Relaxed crystal structures

V4C3Te (P63/mmc), relaxed in r2SCAN:
{"group": "P6_3/mmc", "cell": {"a": 3.074, "c": 21.977}, "sites": [["V", "4f", "1/3", "2/3", 0.0519], ["V", "4e", 0, 0, 0.1504], ["Te", "2c", "1/3", "2/3", 0.25], ["C", "2a", 0, 0, 0], ["C", "4f", "2/3", "1/3", 0.1083]]}

LiV4C4 (I4/mmm), relaxed in r2SCAN:
{"group": "I4/mmm", "cell": {"a": 2.91, "c": 20.953}, "sites": [["Li", "2a", 0, 0, 0], ["C", "4e", 0, 0, 0.0995], ["V", "4e", 0, 0, 0.3929], ["V", "4e", 0, 0, 0.2025], ["C", "4e", 0, 0, 0.3012]]}

BaV4C4 (Cmcm), relaxed in r2SCAN:
{"group": "Cmcm", "cell": {"a": 4.103, "b": 31.674, "c": 4.105}, "sites": [["Ba", "4c", 0, 0.1889, 0.25], ["C", "4c", 0, 0.1002, 0.25], ["C", "4c", 0, 0.3962, 0.25], ["V", "4c", 0, 0.9056, 0.25], ["V", "4c", 0, 0.5944, 0.25], ["V", "4c", 0, 0.0314, 0.25], ["V", "4c", 0, 0.4692, 0.25], ["C", "4c", 0, 0.9657, 0.25], ["C", "4c", 0, 0.5338, 0.25]]}

Na2V6C11 (Fmmm), relaxed in r2SCAN:
{"group": "Fmmm", "cell": {"a": 4.178, "b": 12.362, "c": 32.36}, "sites": [["Na", "16m", 0, 0.1348, 0.0773], ["V", "8i", 0, 0, 0.1582], ["V", "16m", 0, 0.3336, 0.1576], ["V", "8i", 0, 0, 0.2803], ["V", "16m", 0, 0.1666, 0.2195], ["C", "8i", 0, 0, 0.3493], ["C", "16m", 0, 0.1667, 0.1525], ["C", "8i", 0, 0, 0.2171], ["C", "16m", 0, 0.3334, 0.2167], ["C", "8g", 0.1684, 0, 0], ["C", "16o", 0.1679, 0.1999, 0], ["C", "16o", 0.1677, 0.4001, 0]]}

Li2V6C11 (Fmmm), relaxed in r2SCAN:
{"group": "Fmmm", "cell": {"a": 4.178, "b": 12.355, "c": 29.424}, "sites": [["Li", "16m", 0, 0.1457, 0.0726], ["V", "8i", 0, 0, 0.1491], ["V", "16m", 0, 0.3339, 0.1486], ["V", "8i", 0, 0, 0.2833], ["V", "16m", 0, 0.1668, 0.2164], ["C", "8i", 0, 0, 0.3586], ["C", "16m", 0, 0.1664, 0.1425], ["C", "8i", 0, 0, 0.2137], ["C", "16m", 0, 0.3333, 0.2133], ["C", "8g", 0.3336, 0, 0], ["C", "16o", 0.3321, 0.1998, 0], ["C", "16o", 0.331, 0.4003, 0]]}

Ca4V9C19 (Cmmm), relaxed in r2SCAN:
{"group": "Cmmm", "cell": {"a": 4.192, "b": 12.437, "c": 13.792}, "sites": [["Ca", "8n", 0, 0.1334, 0.1719], ["V", "4k", 0, 0, 0.3597], ["V", "8n", 0, 0.3328, 0.3576], ["V", "2c", 0.5, 0, 0.5], ["V", "4j", 0, 0.1656, 0.5], ["C", "4l", 0, 0.5, 0.3349], ["C", "8n", 0, 0.1668, 0.3472], ["C", "2d", 0, 0, 0.5], ["C", "4j", 0, 0.3337, 0.5], ["C", "4g", 0.1687, 0, 0], ["C", "8p", 0.1679, 0.1999, 0], ["C", "8p", 0.1677, 0.3998, 0]]}

VC (P4/mmm), relaxed in r2SCAN:
{"group": "P4/mmm", "cell": {"a": 2.889, "c": 10.947}, "sites": [["C", "2g", 0, 0, 0.0693], ["V", "2h", 0.5, 0.5, 0.1305], ["V", "2g", 0, 0, 0.3193], ["C", "2h", 0.5, 0.5, 0.3061], ["C", "1b", 0, 0, 0.5], ["V", "1d", 0.5, 0.5, 0.5]]}

TaV2In2C2 (P-3m1), relaxed in PBEsol:
{"group": "P-3m1", "cell": {"a": 3.07, "c": 12.001}, "sites": [["Ta", "1a", 0, 0, 0], ["C", "2d", "1/3", "2/3", 0.1123], ["V", "2d", "2/3", "1/3", 0.1933], ["In", "2c", 0, 0, 0.3824]]}

TaV2Sn2C2 (P-3m1), relaxed in PBEsol:
{"group": "P-3m1", "cell": {"a": 3.131, "c": 11.754}, "sites": [["Ta", "1a", 0, 0, 0], ["C", "2d", "1/3", "2/3", 0.1129], ["V", "2d", "2/3", "1/3", 0.1917], ["Sn", "2c", 0, 0, 0.3772]]}

TaV2Sn2C2 (R-3m), relaxed in PBEsol:
{"group": "R-3m", "cell": {"a": 3.145, "c": 34.152}, "sites": [["Ta", "3a", 0, 0, 0], ["C", "6c", 0, 0, 0.2948], ["V", "6c", 0, 0, 0.3994], ["Sn", "6c", 0, 0, 0.1289]]}

Ta2V2Sn2C3 (C2/m), relaxed in r2SCAN:
{"group": "C2/m", "cell": {"a": 5.425, "b": 3.144, "c": 14.374, "beta": 91.81}, "sites": [["Ta", "4i", 0.3254, 0, 0.9071], ["V", "4i", 0.0196, 0, 0.2513], ["Sn", "4i", 0.2968, 0, 0.5945], ["C", "2a", 0, 0, 0], ["C", "4i", 0.3491, 0, 0.1822]]}

TaV2Ge2C2 (P-3m1), relaxed in PBEsol:
{"group": "P-3m1", "cell": {"a": 3.053, "c": 10.871}, "sites": [["Ta", "1a", 0, 0, 0], ["C", "2d", "1/3", "2/3", 0.1232], ["V", "2d", "2/3", "1/3", 0.2155], ["Ge", "2c", 0, 0, 0.3882]]}

Ta3V4Sn3C5 (R3m), relaxed in r2SCAN:
{"group": "R3m", "cell": {"a": 3.105, "c": 71.699}, "sites": [["Sn", "3a", 0, 0, 0], ["V", "3a", 0, 0, 0.3642], ["C", "3a", 0, 0, 0.7118], ["Ta", "3a", 0, 0, 0.0633], ["C", "3a", 0, 0, 0.4149], ["V", "3a", 0, 0, 0.765], ["C", "3a", 0, 0, 0.1148], ["V", "3a", 0, 0, 0.4614], ["Sn", "3a", 0, 0, 0.8265], ["Ta", "3a", 0, 0, 0.5264], ["C", "3a", 0, 0, 0.2105], ["Ta", "3a", 0, 0, 0.8956], ["C", "3a", 0, 0, 0.5806], ["V", "3a", 0, 0, 0.2614], ["Sn", "3a", 0, 0, 0.959]]}

TaV2C2As2 (P-3m1), relaxed in PBEsol:
{"group": "P-3m1", "cell": {"a": 3.132, "c": 10.476}, "sites": [["Ta", "1a", 0, 0, 0], ["C", "2d", "1/3", "2/3", 0.1257], ["V", "2d", "2/3", "1/3", 0.2177], ["As", "2c", 0, 0, 0.3815]]}

Ta6V8Ge3C10As3 (Pm), relaxed in r2SCAN:
{"group": "Pm", "cell": {"a": 5.402, "b": 3.126, "c": 21.619, "beta": 94.79}, "sites": [["Ge", "1a", 0, 0, 0], ["As", "1b", 0.5073, 0.5, 0.0029], ["V", "1a", 0.3731, 0, 0.084], ["V", "1b", 0.8604, 0.5, 0.0848], ["C", "1a", 0.7171, 0, 0.1317], ["C", "1b", 0.2148, 0.5, 0.131], ["Ta", "1a", 0.0688, 0, 0.1904], ["Ta", "1b", 0.5699, 0.5, 0.1911], ["C", "1a", 0.4229, 0, 0.2528], ["C", "1b", 0.923, 0.5, 0.253], ["Ta", "1a", 0.7771, 0, 0.3153], ["Ta", "1b", 0.2766, 0.5, 0.315], ["C", "1a", 0.1293, 0, 0.374], ["C", "1b", 0.6311, 0.5, 0.3747], ["V", "1a", 0.4759, 0, 0.421], ["V", "1b", 0.982, 0.5, 0.421], ["Ge", "1a", 0.8406, 0, 0.5063], ["As", "1b", 0.3427, 0.5, 0.5061], ["V", "1a", 0.533, 0, 0.5908], ["V", "1b", 0.0387, 0.5, 0.5907], ["C", "1a", 0.2168, 0, 0.637], ["C", "1b", 0.7183, 0.5, 0.6358], ["Ta", "1a", 0.9046, 0, 0.6978], ["Ta", "1b", 0.4048, 0.5, 0.6977], ["C", "1a", 0.5928, 0, 0.7592], ["C", "1b", 0.0909, 0.5, 0.76], ["V", "1a", 0.2781, 0, 0.8061], ["V", "1b", 0.7685, 0.5, 0.8055], ["Ge", "1a", 0.9653, 0, 0.8893], ["As", "1b", 0.468, 0.5, 0.8869]]}

Ta4V12Ge3C12As3 (Pmm2), relaxed in r2SCAN:
{"group": "Pmm2", "cell": {"a": 3.047, "b": 24.917, "c": 5.241}, "sites": [["Ge", "2g", 0, 0.0527, 0], ["As", "2h", 0.5, 0.0614, 0.4637], ["V", "2g", 0, 0.1381, 0.3247], ["V", "2h", 0.5, 0.1346, 0.8092], ["C", "2g", 0, 0.1778, 0.6475], ["C", "2h", 0.5, 0.1771, 0.1513], ["Ta", "2g", 0, 0.2287, -0.0194], ["V", "2h", 0.5, 0.2277, 0.4854], ["C", "2g", 0, 0.2786, 0.3328], ["C", "2h", 0.5, 0.2808, 0.8085], ["V", "2g", 0, 0.3328, 0.6569], ["Ta", "2h", 0.5, 0.3306, 0.1583], ["C", "2g", 0, 0.3819, 0.9845], ["C", "2h", 0.5, 0.3817, 0.4969], ["V", "2g", 0, 0.4228, 0.3232], ["V", "2h", 0.5, 0.4229, 0.8245], ["Ge", "1b", 0, 0.5, 0.6549], ["As", "1d", 0.5, 0.5, 0.1637]]}
